Relaxed surfaces of In2Rh2Cs (P4/nmm)

Miller indices refer to the conventional cell with roughly a = 4.6 Å, c = 11.4 Å. A slab's termination, or an adsorbate's site, needn't be the most stable one. Unless it was free, the lattice is the bulk crystal's, which may come from another functional.

A (001) slab (2 Cs, 4 In and 4 Rh atoms), relaxed in r2SCAN+rVV10:
10
Lattice="4.431 0 0 0 4.431 0 0 0 26.2227" pbc="T T F"
Cs 2.215 0 8.13
Rh 0 2.215 9.987
In 0 0 11.425
In 2.215 2.215 11.425
Rh 2.215 0 13.121
Rh 0 2.215 13.101
In 0 0 14.798
In 2.215 2.215 14.798
Rh 2.215 0 16.236
Cs 0 2.215 18.092
